Relaxed structures from a DFT study of interstitial H near the interface of monoclinic HfO2(001) on amorphous SiO2

They can include metastable forms and reference structures, such as a clean host or a free molecule. Learned potentials proposed many of the starting structures, and made any amorphous part.

A periodic cell (HHf50O178Si39, charge +1), relaxed in r2SCAN:
268
Lattice="11.4649 0 0 0.1224 11.5557 0 0 0 26.6217" pbc="T T T"
O 10.495 1.843 0.106
O 0.529 4.082 0.053
O 2.897 8.641 0.095
O 7.952 8.839 0.105
O 3.453 11.324 0.08
O 1.183 6.733 0.217
O 6.174 4.158 0.295
O 2.794 2.3 0.506
O 9.658 5.315 0.524
O 0.606 9.317 0.512
O 7.466 0.269 0.612
Hf 5.696 11.411 0.66
O 5.478 7.014 0.76
Hf 3.566 6.785 0.959
Hf 10.013 9.024 0.971
Hf 0.792 2.244 1.212
Hf 7.778 4.505 1.233
Hf 9.138 0.793 1.393
Hf 4.741 3.194 1.361
Hf 2.425 10.109 1.539
Hf 0.145 5.589 1.576
Hf 6.844 8.001 1.669
O 1.204 0.322 1.769
O 8.332 2.704 1.814
O 3.634 4.902 1.754
O 5.877 9.743 1.887
O 10.654 7.367 2.008
O 5.495 1.464 2.354
O 10.151 10.704 2.405
O 0.935 3.786 2.54
O 7.772 6.181 2.461
O 3.314 8.372 2.571
O 10.835 1.762 2.742
O 8.636 8.685 2.727
O 6.321 4.042 2.82
O 1.702 6.287 2.816
O 3.877 10.984 2.771
O 3.569 2.867 3.226
O 10.341 5.126 3.232
O 8.155 0.57 3.277
O 1.268 9.75 3.272
O 5.913 7.6 3.496
Hf 0.241 0.018 3.645
Hf 7.172 2.314 3.672
Hf 2.651 4.633 3.683
Hf 9.521 6.986 3.706
Hf 4.865 9.37 3.733
Hf 4.003 1.071 4.011
Hf 10.887 3.369 4.145
Hf 1.798 7.947 4.115
Hf 8.703 10.322 4.088
Hf 6.348 5.709 4.16
O 1.964 0.816 4.399
O 8.884 3.039 4.524
O 4.349 5.418 4.47
O 6.689 10.043 4.462
O 11.254 7.566 4.574
O 5.894 1.337 5.031
O 10.579 10.568 5.048
O 1.335 3.656 5.095
O 8.248 5.948 5.117
O 3.677 8.267 5.156
O 11.178 1.489 5.344
O 4.404 10.744 5.342
O 6.633 3.808 5.385
O 2.089 6.1 5.411
O 8.982 8.41 5.387
O 3.628 2.066 5.904
O 1.396 8.989 5.917
O 8.316 11.347 5.921
O 10.528 4.422 5.955
O 5.988 6.628 6.052
Hf 1.626 1.763 6.268
Hf 8.515 4.084 6.338
Hf 10.888 8.646 6.337
Hf 6.32 10.986 6.276
Hf 3.959 6.393 6.357
Hf 9.941 0.438 6.705
Hf 5.353 2.776 6.695
Hf 3.139 9.676 6.723
Hf 0.803 5.095 6.766
Hf 7.728 7.376 6.78
O 2.151 11.459 7.015
O 4.398 4.562 7.119
O 6.771 9.166 7.123
O 9.053 2.284 7.18
O 11.361 6.894 7.263
O 10.916 10.304 7.64
O 6.266 1.08 7.655
O 1.678 3.39 7.699
O 8.609 5.692 7.766
O 4.04 7.989 7.77
O 4.824 10.55 7.921
O 0.137 1.315 7.963
O 7.062 3.655 7.992
O 2.475 5.957 8.03
O 9.385 8.219 8.068
O 8.849 0.097 8.53
O 4.332 2.469 8.533
O 2.036 9.326 8.503
O 11.171 4.74 8.626
O 6.697 7.076 8.686
Hf 7.963 1.904 8.907
Hf 3.372 4.253 8.941
Hf 5.7 8.845 8.944
Hf 1.13 11.132 8.855
Hf 10.279 6.558 9.08
Hf 4.788 0.624 9.238
Hf 0.196 2.933 9.348
Hf 7.151 5.247 9.404
Hf 2.539 7.58 9.44
Hf 9.399 9.854 9.363
O 2.771 0.311 9.598
O 5.145 4.944 9.836
O 7.413 9.559 9.784
O 9.693 2.341 9.993
O 0.556 7.157 9.982
O 11.255 10.226 10.198
O 6.649 0.871 10.259
O 2.058 3.232 10.267
O 9.012 5.415 10.378
O 4.452 7.784 10.397
O 7.391 3.344 10.527
O 5.139 10.275 10.526
O 0.555 1.074 10.553
O 2.873 5.645 10.601
O 9.755 7.994 10.813
O 4.393 1.652 11.03
O 2.129 8.881 11.09
O 11.281 3.9 11.245
O 8.999 10.972 11.188
Hf 2.455 1.282 11.418
O 6.77 6.188 11.522
Hf 9.242 3.715 11.596
Hf 4.762 5.968 11.596
Hf 7.061 10.505 11.636
Hf 10.583 0.232 11.696
Hf 0.196 8.319 11.742
Hf 6.184 2.255 11.789
Hf 3.841 9.522 11.922
Hf 1.58 4.642 11.98
O 2.875 11.175 12.32
O 5.047 3.908 12.437
Hf 8.428 7.097 12.443
O 1.507 6.875 12.532
O 7.558 8.841 12.469
O 11.379 10.195 12.676
O 2.555 2.922 12.809
O 7.238 0.736 12.883
O 9.663 1.747 12.872
O 4.006 7.744 13.007
O 7.64 3.155 13.058
O 9.436 5.052 13.07
O 5.405 10.606 13.068
O 3.337 5.378 13.215
O 0.562 0.762 13.328
O 10.555 7.208 13.271
Si 4.01 3.212 13.514
O 4.811 1.698 13.562
O 0.522 4.822 13.634
Si 2.751 6.854 13.582
Si 8.241 1.78 13.687
H 0.509 1.526 13.918
Si 10.665 5.668 13.965
O 1.581 9.427 14.14
Si 4.971 0.153 14.221
Si 0.581 10.802 14.205
O 8.031 6.877 14.383
O 10.568 10.616 14.923
O 3.759 11.255 14.945
O 3.88 3.569 15.039
O 2.332 7.17 15.111
O 8.139 1.722 15.301
O 6.064 0.265 15.387
O 10.498 5.425 15.557
Si 1.677 8.591 15.556
O 1.319 11.515 15.562
Si 8.114 7.426 15.888
O 8.981 8.797 15.913
O 0.164 8.521 16.09
Si 10.364 9.562 16.133
Si 2.737 11.048 16.168
Si 6.825 1.386 16.26
O 6.634 7.724 16.427
O 5.915 2.722 16.48
Si 4.522 3.572 16.515
O 2.625 9.459 16.534
O 4.699 5.133 16.859
O 8.751 6.444 17.035
Si 10.165 5.676 17.131
O 3.139 0.296 17.445
O 3.393 2.925 17.462
O 10.363 10.336 17.531
O 7.168 0.737 17.693
O 4.445 7.699 17.671
O 11.365 6.567 17.757
Si 5.966 8.28 17.777
O 6.257 9.865 17.802
O 2.466 5.984 18.043
Si 4.062 6.145 17.961
O 10.066 4.419 18.186
Si 2.939 1.64 18.322
O 1.388 1.716 18.738
Si 7.002 11.011 18.679
Si 1.092 6.32 18.82
Si 10.059 10.529 19.096
O 6.539 7.694 19.188
O 4.789 5.708 19.337
O 8.444 10.583 19.296
O 10.681 0.322 19.559
O 3.928 1.595 19.578
Si 10.688 4.276 19.715
O 0.635 5.077 19.745
O 1.314 7.648 19.689
Si 0.333 1.417 19.939
O 10.722 9.312 19.94
O 5.947 11.314 19.862
Si 6.032 6.439 20.071
O 10.961 2.765 20.171
O 7.273 5.441 20.288
Si 0.704 8.868 20.528
O 1.793 10.081 20.468
Si 4.793 0.734 20.628
O 9.716 4.886 20.854
O 1.192 0.953 21.249
O 5.771 1.738 21.416
Si 8.255 5.009 21.5
O 5.442 6.847 21.532
O 3.806 11.5 21.54
Si 2.206 11.184 21.6
O 5.18 4.206 21.99
O 7.704 3.577 22.088
O 0.529 8.443 22.083
Si 6.201 2.99 22.317
Si 5.013 5.705 22.594
O 8.248 6.171 22.656
O 1.748 10.557 23.044
O 3.523 5.839 23.137
Si 0.758 9.3 23.431
O 6.035 2.43 23.841
O 5.988 5.813 23.884
Si 7.384 6.587 23.98
O 10.8 9.801 23.987
O 7.115 8.154 24.25
O 10.128 0.694 24.329
O 11.208 2.99 24.415
O 1.722 4.629 24.375
O 8.291 10.399 24.496
O 3.522 1.424 24.574
Si 3.22 5.155 24.579
O 1.35 8.363 24.604
O 10.736 5.52 24.753
Si 9.816 10.76 24.808
Si 4.811 2.411 24.872
O 4.163 3.879 24.942
Si 0.33 4.353 25.061
Si 11.085 1.614 25.201
O 8.163 6.02 25.292
Si 7.281 9.4 25.284
O 1.124 1.082 25.671
O 3.449 6.195 25.737
O 5.952 10.19 25.713
Si 9.699 6.224 25.767
Si 2.76 1.094 25.967
O 10.152 7.733 26.007
Si 1.396 8.211 26.201
O 5.232 1.82 26.346
O 9.979 10.774 26.431

A periodic cell (HHf50O178Si39, charge +1), relaxed in r2SCAN:
268
Lattice="11.4649 0 0 0.1224 11.5557 0 0 0 26.6217" pbc="T T T"
O 0.529 4.079 0.034
O 10.471 1.843 0.085
O 2.876 8.641 0.073
O 7.928 8.855 0.113
O 3.43 11.312 0.085
O 1.184 6.72 0.207
O 6.098 4.157 0.283
O 2.755 2.288 0.493
O 0.578 9.298 0.497
O 7.438 0.263 0.601
O 9.642 5.278 0.553
O 5.47 7.009 0.722
Hf 5.665 11.409 0.655
Hf 3.559 6.777 0.896
Hf 9.981 9.019 0.961
Hf 0.757 2.235 1.204
Hf 7.713 4.505 1.21
Hf 9.104 0.8 1.384
Hf 4.683 3.188 1.363
Hf 2.387 10.093 1.536
Hf 0.119 5.581 1.574
O 3.578 4.911 1.737
Hf 6.808 8.003 1.669
O 1.167 0.313 1.766
O 8.275 2.703 1.79
O 5.823 9.736 1.874
O 10.616 7.357 1.994
O 5.444 1.452 2.349
O 10.104 10.699 2.386
O 0.889 3.771 2.533
O 7.727 6.17 2.451
O 3.265 8.348 2.553
O 10.788 1.753 2.729
O 8.596 8.677 2.714
O 6.266 4.035 2.807
O 1.632 6.27 2.843
O 3.821 10.967 2.782
O 3.511 2.857 3.215
O 10.314 5.125 3.24
O 8.113 0.569 3.27
O 1.22 9.738 3.263
O 5.862 7.585 3.481
Hf 0.189 0.005 3.636
Hf 7.114 2.304 3.663
Hf 2.596 4.626 3.685
Hf 9.474 6.975 3.694
Hf 4.807 9.354 3.734
Hf 3.945 1.06 4.012
Hf 10.832 3.36 4.139
Hf 1.747 7.937 4.114
Hf 8.64 10.313 4.078
Hf 6.294 5.696 4.154
O 1.907 0.797 4.403
O 8.825 3.046 4.498
O 4.296 5.398 4.471
O 6.626 10.039 4.45
O 11.2 7.574 4.559
O 5.836 1.324 5.025
O 10.518 10.557 5.037
O 1.281 3.645 5.096
O 8.194 5.936 5.11
O 3.62 8.256 5.152
O 11.119 1.476 5.335
O 4.345 10.732 5.347
O 6.569 3.791 5.38
O 2.039 6.085 5.425
O 8.915 8.397 5.36
O 3.564 2.059 5.894
O 1.336 8.984 5.919
O 8.252 11.314 5.92
O 10.471 4.384 5.962
O 5.93 6.607 6.043
Hf 1.563 1.748 6.271
Hf 8.451 4.066 6.33
Hf 10.82 8.641 6.318
Hf 6.252 10.974 6.283
Hf 3.905 6.365 6.366
Hf 9.87 0.437 6.694
Hf 5.285 2.757 6.699
Hf 3.078 9.665 6.729
Hf 0.75 5.066 6.768
Hf 7.672 7.359 6.768
O 2.103 11.458 7.037
O 8.934 2.251 7.135
O 4.334 4.541 7.14
O 6.693 9.14 7.106
O 11.288 6.863 7.216
O 10.847 10.301 7.636
O 6.18 1.063 7.657
O 1.621 3.363 7.716
O 8.547 5.663 7.768
O 3.973 7.968 7.761
O 4.751 10.532 7.936
O 0.063 1.315 7.955
O 6.978 3.641 7.997
O 9.326 8.214 8.008
O 2.417 5.925 8.054
O 8.787 0.104 8.524
O 4.236 2.435 8.533
O 1.981 9.315 8.514
O 11.117 4.716 8.628
O 6.629 7.039 8.675
Hf 7.87 1.891 8.901
Hf 5.635 8.816 8.932
Hf 1.056 11.132 8.863
Hf 3.283 4.208 8.964
Hf 10.21 6.526 9.015
Hf 4.672 0.607 9.28
Hf 9.352 9.856 9.328
Hf 0.114 2.904 9.372
Hf 7.05 5.214 9.417
Hf 2.47 7.569 9.43
O 2.669 0.271 9.667
O 7.373 9.505 9.753
O 9.592 2.485 9.881
O 5.047 4.902 9.862
O 0.495 7.118 9.905
O 11.23 10.135 10.193
O 6.554 0.845 10.259
O 1.957 3.218 10.328
O 8.91 5.451 10.429
O 4.391 7.73 10.387
O 0.42 1.01 10.548
O 5.117 10.223 10.518
O 7.29 3.316 10.552
O 2.78 5.593 10.664
O 9.64 7.954 10.668
O 4.27 1.652 11.065
O 2.089 8.825 11.121
O 8.942 10.944 11.145
O 11.195 3.92 11.316
Hf 2.278 1.211 11.528
O 6.661 6.143 11.51
Hf 9.154 3.636 11.617
Hf 4.672 5.908 11.639
Hf 7.051 10.412 11.622
Hf 0.115 8.269 11.68
Hf 6.088 2.184 11.8
Hf 10.727 11.535 11.831
Hf 3.837 9.453 11.902
Hf 1.497 4.636 12.009
Hf 8.471 7.025 12.145
O 3.006 11.137 12.333
O 7.542 8.707 12.445
O 4.957 3.857 12.516
O 1.418 6.844 12.582
O 11.003 9.841 12.704
O 9.612 1.669 12.79
O 7.182 0.645 12.873
O 2.454 2.92 12.857
O 10.459 7.075 13.011
O 3.974 7.671 12.999
O 0.691 0.667 13.139
O 7.566 3.05 13.063
O 9.169 5.016 13.077
O 5.443 10.475 13.081
O 3.187 5.353 13.326
O 4.725 1.573 13.587
Si 8.219 1.68 13.644
Si 3.931 3.088 13.55
Si 2.674 6.872 13.607
O 0.214 4.9 13.767
Si 10.143 5.826 14.128
Si 5.011 0.026 14.228
O 1.59 9.812 14.271
Si 0.849 11.294 14.456
H 0.403 4.373 14.552
O 8.701 6.828 14.589
O 10.802 11.057 15.042
O 3.79 3.422 15.084
O 2.264 7.397 15.082
O 3.918 10.988 15.067
O 8.197 1.646 15.265
O 6.125 0.223 15.367
Si 1.597 8.801 15.558
O 1.546 0.418 15.703
O 10.383 5.279 15.695
O 8.971 9.215 15.741
Si 8.477 7.677 15.958
O 11.511 8.665 15.988
Si 10.402 9.871 16.08
Si 6.879 1.354 16.224
Si 2.916 11.116 16.312
O 5.977 2.704 16.396
O 6.943 7.686 16.43
Si 4.58 3.538 16.481
O 4.766 5.125 16.69
O 2.441 9.598 16.7
Si 10.397 5.829 17.231
O 9.297 7.016 17.206
O 10.416 10.507 17.544
O 3.464 0.319 17.553
O 3.549 2.964 17.573
O 0.397 6.431 17.556
O 4.707 7.653 17.629
O 7.211 0.756 17.683
Si 6.22 8.245 17.77
O 6.454 9.835 17.8
Si 4.349 6.091 17.925
O 2.806 5.944 18.301
Si 3.128 1.658 18.415
O 10.123 4.723 18.41
Si 7.092 11.036 18.688
O 1.557 1.646 18.76
Si 1.362 6.362 18.853
O 5.257 5.551 19.145
Si 10.149 10.647 19.123
O 6.782 7.677 19.195
O 8.538 10.688 19.347
O 10.772 0.426 19.626
O 1.437 7.782 19.591
O 4.056 1.675 19.716
O 5.989 11.296 19.839
Si 10.845 4.422 19.869
O 0.766 5.262 19.875
O 10.83 9.401 19.904
Si 0.48 1.478 19.969
Si 6.299 6.386 20.046
O 11.187 2.88 20.127
O 7.561 5.465 20.388
Si 0.812 8.951 20.489
O 1.893 10.17 20.477
Si 4.918 0.729 20.695
O 9.929 4.857 21.128
O 1.312 1.024 21.303
O 5.505 6.752 21.423
O 5.976 1.659 21.479
Si 2.301 11.234 21.647
O 3.913 11.515 21.607
Si 8.427 5.002 21.672
O 5.271 4.135 21.935
O 0.613 8.485 22.032
O 7.805 3.581 22.218
Si 6.303 2.959 22.366
Si 5.057 5.639 22.514
O 8.34 6.174 22.808
O 3.556 5.775 23.037
O 1.799 10.576 23.064
Si 0.787 9.318 23.407
O 5.992 5.775 23.832
O 6.038 2.437 23.886
O 10.816 9.819 23.936
Si 7.362 6.566 24.056
O 10.103 0.695 24.313
O 1.672 4.735 24.332
O 7.066 8.127 24.296
O 11.252 2.97 24.393
Si 3.205 5.169 24.509
O 8.293 10.358 24.467
O 3.503 1.401 24.568
O 1.331 8.356 24.586
O 10.648 5.465 24.759
Si 9.813 10.747 24.78
Si 4.777 2.409 24.873
O 4.095 3.862 24.893
Si 0.314 4.356 25.047
Si 11.074 1.601 25.186
Si 7.264 9.403 25.289
O 8.08 5.993 25.407
O 1.1 1.041 25.662
O 3.467 6.221 25.655
O 5.938 10.209 25.695
Si 9.653 6.188 25.8
Si 2.734 1.074 25.961
O 10.11 7.701 26.003
Si 1.376 8.201 26.185
O 5.185 1.82 26.351
O 9.968 10.758 26.402

A periodic cell (HHf50O178Si39, charge +1), relaxed in r2SCAN:
268
Lattice="11.4649 0 0 0.1224 11.5557 0 0 0 26.6217" pbc="T T T"
O 0.532 4.08 0.041
O 10.487 1.838 0.09
O 2.884 8.645 0.088
O 7.94 8.849 0.105
O 3.446 11.321 0.085
O 1.182 6.73 0.211
O 6.137 4.163 0.29
O 2.778 2.296 0.508
O 9.651 5.293 0.533
O 0.59 9.311 0.512
O 7.449 0.26 0.611
O 5.469 7.014 0.739
Hf 5.677 11.406 0.67
Hf 3.559 6.784 0.933
Hf 9.996 9.02 0.966
Hf 0.777 2.237 1.206
Hf 7.75 4.499 1.219
Hf 9.121 0.792 1.387
Hf 4.718 3.194 1.375
Hf 2.408 10.102 1.541
Hf 0.135 5.582 1.573
O 3.609 4.907 1.749
Hf 6.828 7.997 1.664
O 1.189 0.316 1.77
O 8.304 2.696 1.798
O 5.855 9.735 1.884
O 10.636 7.358 1.997
O 5.473 1.455 2.361
O 7.75 6.172 2.447
O 10.132 10.698 2.397
O 0.916 3.775 2.536
O 3.293 8.358 2.564
O 10.814 1.754 2.732
O 8.617 8.677 2.715
O 6.296 4.032 2.811
O 1.671 6.277 2.828
O 3.858 10.973 2.773
O 3.544 2.859 3.228
O 10.331 5.121 3.23
O 8.139 0.565 3.274
O 1.251 9.742 3.272
O 5.89 7.586 3.486
Hf 0.217 0.008 3.641
Hf 7.145 2.302 3.668
Hf 2.624 4.626 3.686
Hf 9.501 6.976 3.694
Hf 4.84 9.356 3.735
Hf 3.98 1.06 4.016
Hf 10.865 3.359 4.139
Hf 1.778 7.938 4.118
Hf 8.674 10.312 4.082
Hf 6.321 5.696 4.151
O 1.942 0.796 4.404
O 8.86 3.038 4.502
O 4.325 5.396 4.475
O 6.662 10.038 4.453
O 11.231 7.57 4.559
O 5.871 1.322 5.033
O 10.555 10.553 5.046
O 1.314 3.64 5.099
O 8.222 5.936 5.098
O 3.654 8.252 5.157
O 11.154 1.474 5.336
O 4.377 10.73 5.344
O 6.604 3.789 5.375
O 2.067 6.082 5.419
O 8.953 8.397 5.364
O 3.602 2.054 5.905
O 10.504 4.398 5.948
O 1.373 8.98 5.923
O 8.29 11.321 5.919
O 5.962 6.606 6.041
Hf 1.601 1.742 6.27
Hf 8.489 4.069 6.323
Hf 10.859 8.639 6.322
Hf 6.289 10.977 6.278
Hf 3.935 6.364 6.365
Hf 9.914 0.426 6.699
Hf 5.325 2.759 6.702
Hf 3.118 9.658 6.731
Hf 0.78 5.063 6.771
Hf 7.703 7.361 6.757
O 2.141 11.449 7.037
O 9 2.258 7.148
O 4.382 4.544 7.145
O 6.73 9.145 7.099
O 11.33 6.867 7.224
O 10.894 10.292 7.649
O 6.231 1.064 7.661
O 1.661 3.36 7.712
O 8.574 5.677 7.738
O 4.017 7.965 7.768
O 4.794 10.539 7.926
O 0.111 1.298 7.954
O 7.027 3.64 7.976
O 2.454 5.923 8.043
O 9.362 8.216 8.022
O 8.83 0.089 8.519
O 4.297 2.443 8.547
O 2.03 9.307 8.52
O 11.137 4.697 8.616
O 6.655 7.053 8.662
Hf 7.927 1.886 8.892
Hf 5.676 8.827 8.924
Hf 1.11 11.119 8.864
Hf 3.325 4.215 8.969
Hf 10.254 6.543 9.023
Hf 4.736 0.61 9.274
Hf 9.389 9.842 9.344
Hf 0.182 2.887 9.359
Hf 7.069 5.226 9.375
Hf 2.518 7.551 9.444
O 2.737 0.276 9.65
O 7.412 9.531 9.736
O 9.643 2.415 9.925
O 5.094 4.904 9.871
O 0.551 7.079 9.914
O 11.281 10.095 10.202
O 6.635 0.846 10.262
O 2.028 3.172 10.301
O 8.937 5.451 10.333
O 4.453 7.735 10.4
O 7.303 3.353 10.517
O 5.149 10.237 10.507
O 0.483 0.973 10.557
O 2.843 5.597 10.649
O 9.715 7.913 10.734
O 4.376 1.621 11.084
O 2.123 8.799 11.126
O 11.262 3.886 11.247
O 8.988 10.993 11.151
Hf 9.233 3.806 11.448
Hf 2.353 1.2 11.508
O 6.733 6.135 11.545
Hf 4.734 5.933 11.639
Hf 7.058 10.456 11.593
Hf 0.152 8.175 11.712
Hf 6.183 2.194 11.792
Hf 10.818 11.396 11.816
Hf 3.876 9.44 11.9
Hf 1.587 4.578 12.048
O 3.032 11.122 12.333
Hf 8.429 7.063 12.396
O 7.572 8.799 12.401
O 5.118 3.805 12.602
O 1.493 6.829 12.609
O 11.074 9.758 12.748
O 2.586 2.876 12.815
O 8.055 2.793 12.859
O 7.076 0.622 12.96
O 4.035 7.686 13.009
O 9.327 4.982 13.067
O 5.454 10.428 13.086
O 0.723 0.619 13.156
O 10.516 7.062 13.19
O 3.33 5.359 13.278
O 9.621 0.791 13.52
Si 4.021 3.04 13.579
O 0.452 4.733 13.646
Si 2.759 6.849 13.617
O 4.76 1.527 13.654
Si 8.189 1.494 13.797
Si 10.582 5.567 13.945
H 10.025 0.291 14.329
O 1.678 9.762 14.284
Si 5.184 11.527 14.252
O 8.105 6.965 14.373
Si 0.986 11.25 14.466
O 3.778 3.445 15.08
O 2.358 7.358 15.105
O 3.989 10.886 15.099
O 10.941 11.001 15.152
O 6.135 0.175 15.441
O 8.021 1.778 15.375
O 10.39 5.362 15.542
Si 1.673 8.752 15.576
O 9.022 9.147 15.554
O 1.665 0.408 15.688
Si 8.261 7.701 15.781
O 0.117 8.604 15.976
Si 10.421 9.731 16.08
Si 6.749 1.361 16.342
Si 2.995 11.077 16.339
O 6.802 7.904 16.413
O 5.812 2.667 16.531
Si 4.449 3.554 16.532
O 2.464 9.579 16.736
O 4.688 5.129 16.756
O 9.075 6.937 16.985
Si 10.268 5.849 17.084
O 3.509 0.324 17.569
O 3.359 2.983 17.566
O 0.187 6.539 17.557
O 4.585 7.686 17.63
O 10.275 10.302 17.559
O 7.124 0.776 17.792
Si 6.081 8.313 17.784
Si 4.203 6.135 17.934
O 6.248 9.906 17.89
O 10.008 4.7 18.236
O 2.633 5.995 18.175
Si 3.046 1.646 18.408
O 1.475 1.518 18.721
Si 1.206 6.375 18.795
Si 6.971 11.048 18.777
Si 10.027 10.555 19.131
O 5.028 5.636 19.229
O 6.67 7.691 19.174
O 8.422 10.626 19.379
O 10.654 0.362 19.538
O 1.327 7.746 19.618
O 3.969 1.721 19.713
Si 10.716 4.383 19.699
O 0.649 5.2 19.749
Si 0.348 1.426 19.889
O 11.046 2.833 19.949
O 5.903 11.326 19.95
Si 6.169 6.425 20.05
O 10.715 9.355 19.973
O 7.417 5.461 20.332
Si 0.717 8.918 20.521
O 1.78 10.153 20.482
Si 4.793 0.779 20.732
O 9.812 4.836 20.962
O 1.134 1.013 21.265
O 5.831 1.71 21.529
O 5.472 6.821 21.468
O 3.639 0.014 21.607
Si 8.342 5.004 21.577
Si 2.16 11.251 21.632
O 5.227 4.196 21.975
O 0.564 8.453 22.067
O 7.753 3.585 22.156
Si 6.248 3.002 22.379
Si 5.034 5.701 22.555
O 8.306 6.175 22.722
O 3.539 5.83 23.09
O 1.688 10.602 23.062
Si 0.733 9.31 23.426
O 6.062 2.487 23.912
O 5.993 5.827 23.855
Si 7.387 6.593 24.009
O 10.754 9.775 23.961
O 10.137 0.683 24.314
O 1.695 4.695 24.348
O 7.115 8.159 24.259
O 11.238 2.977 24.401
Si 3.209 5.179 24.546
O 8.267 10.419 24.495
O 3.529 1.428 24.58
O 1.331 8.379 24.601
O 10.69 5.49 24.751
Si 9.8 10.757 24.797
Si 4.801 2.434 24.898
O 4.122 3.888 24.93
Si 0.323 4.355 25.051
Si 11.09 1.604 25.191
O 8.124 6.016 25.343
Si 7.267 9.413 25.289
O 1.124 1.066 25.669
O 3.451 6.227 25.696
O 5.931 10.193 25.714
Si 9.678 6.206 25.782
Si 2.758 1.091 25.969
O 10.136 7.716 26.007
Si 1.383 8.211 26.197
O 5.208 1.828 26.369
O 9.97 10.767 26.417
